Relaxed surfaces of MoNiPd (Pmmn)

Miller indices refer to the conventional cell with roughly a = 2.7 Å, b = 3.8 Å, c = 8.0 Å. A slab's termination, or an adsorbate's site, needn't be the most stable one. Unless it was free, the lattice is the bulk crystal's, which may come from another functional.

A (001) slab (4 Mo, 4 Ni and 4 Pd atoms), relaxed in r2SCAN:
12
Lattice="2.6832 0 0 0 3.7902 0 0 0 28.9969" pbc="T T F"
Pd 2.012 2.843 7.328
Mo 0.671 0.948 8.703
Ni 2.012 2.843 9.942
Ni 0.671 0.948 11.112
Mo 2.012 2.843 12.363
Pd 0.671 0.948 13.748
Pd 2.012 2.843 15.249
Mo 0.671 0.948 16.634
Ni 2.012 2.843 17.885
Ni 0.671 0.948 19.055
Mo 2.012 2.843 20.294
Pd 0.671 0.948 21.669

A (110) slab (10 Mo, 10 Ni and 10 Pd atoms), relaxed in r2SCAN:
30
Lattice="4.6438 0 0 0 7.9568 0 0 0 23.34" pbc="T T F"
Pd 2.737 3.211 7.169
Pd 0.415 4.745 7.169
Mo 0.377 1.839 7.426
Mo 2.699 6.118 7.426
Ni 2.648 0.563 7.464
Ni 0.326 7.394 7.464
Mo 3.518 1.864 9.417
Mo 1.196 6.093 9.417
Pd 1.2 3.264 9.45
Pd 3.522 4.692 9.45
Ni 1.164 0.616 9.556
Ni 3.486 7.341 9.556
Ni 4.251 0.595 11.67
Mo 1.929 1.855 11.67
Pd 4.251 3.233 11.67
Pd 1.929 4.724 11.67
Mo 4.251 6.101 11.67
Ni 1.929 7.362 11.67
Ni 2.693 0.616 13.784
Ni 0.371 7.341 13.784
Mo 0.34 1.864 13.923
Pd 2.658 3.264 13.89
Pd 0.336 4.692 13.89
Mo 2.662 6.093 13.923
Ni 1.21 0.563 15.876
Mo 3.481 1.839 15.914
Mo 1.159 6.118 15.914
Ni 3.532 7.394 15.876
Pd 1.121 3.211 16.171
Pd 3.443 4.745 16.171

A (111) slab (10 Mo, 10 Ni and 10 Pd atoms), relaxed in r2SCAN:
30
Lattice="4.6438 0 0 1.5504 8.2527 0 0 0 24.7402" pbc="T T F"
Pd 5.092 4.45 7.224
Mo 2.719 5.691 7.853
Ni 4.972 6.845 8.183
Ni 2.638 7.927 8.508
Mo 3.439 0.902 8.783
Pd 1.14 2.265 8.817
Pd 3.461 3.641 9.278
Mo 1.149 4.992 9.722
Ni 3.452 6.203 10.178
Ni 5.795 7.375 10.521
Mo 1.965 0.383 10.737
Pd 4.29 1.701 11.112
Pd 1.943 3.089 11.472
Mo 4.268 4.448 11.844
Ni 1.925 5.627 12.214
Ni 4.254 6.81 12.526
Mo 1.912 7.989 12.896
Pd 2.686 1.095 13.268
Pd 4.983 2.484 13.628
Mo 2.664 3.801 14.003
Ni 5.028 5.062 14.219
Ni 2.727 6.234 14.562
Mo 5.031 7.446 15.018
Pd 1.168 0.544 15.462
Pd 3.489 1.92 15.923
Mo 1.19 3.282 15.957
Ni 3.541 4.511 16.232
Ni 1.208 5.593 16.557
Mo 3.46 6.746 16.888
Pd 5.731 7.987 17.516

A (013) slab (10 Mo, 10 Ni and 10 Pd atoms), relaxed in r2SCAN:
30
Lattice="2.6832 0 0 0 13.878 0 0 0 23.5134" pbc="T T F"
Pd 2.012 11.287 7.232
Ni 2.012 2.044 7.422
Pd 0.671 8.861 7.405
Mo 0.671 13.668 7.424
Ni 0.671 4.291 7.542
Mo 2.012 6.516 7.667
Mo 0.671 2.828 9.426
Pd 2.012 0.467 9.59
Ni 2.012 5.114 9.574
Mo 2.012 9.569 9.645
Pd 0.671 11.91 9.572
Ni 0.671 7.329 9.706
Pd 2.012 3.572 11.656
Mo 0.671 5.935 11.704
Ni 2.012 8.22 11.731
Ni 0.671 10.412 11.782
Mo 2.012 12.697 11.81
Pd 0.671 1.182 11.858
Ni 2.012 11.304 13.807
Pd 0.671 4.287 13.923
Pd 2.012 6.722 13.941
Mo 0.671 9.064 13.868
Ni 0.671 13.518 13.94
Mo 2.012 1.926 14.087
Mo 0.671 12.116 15.846
Ni 2.012 0.463 15.972
Ni 0.671 2.71 16.091
Mo 2.012 4.964 16.089
Pd 2.012 9.771 16.109
Pd 0.671 7.345 16.282
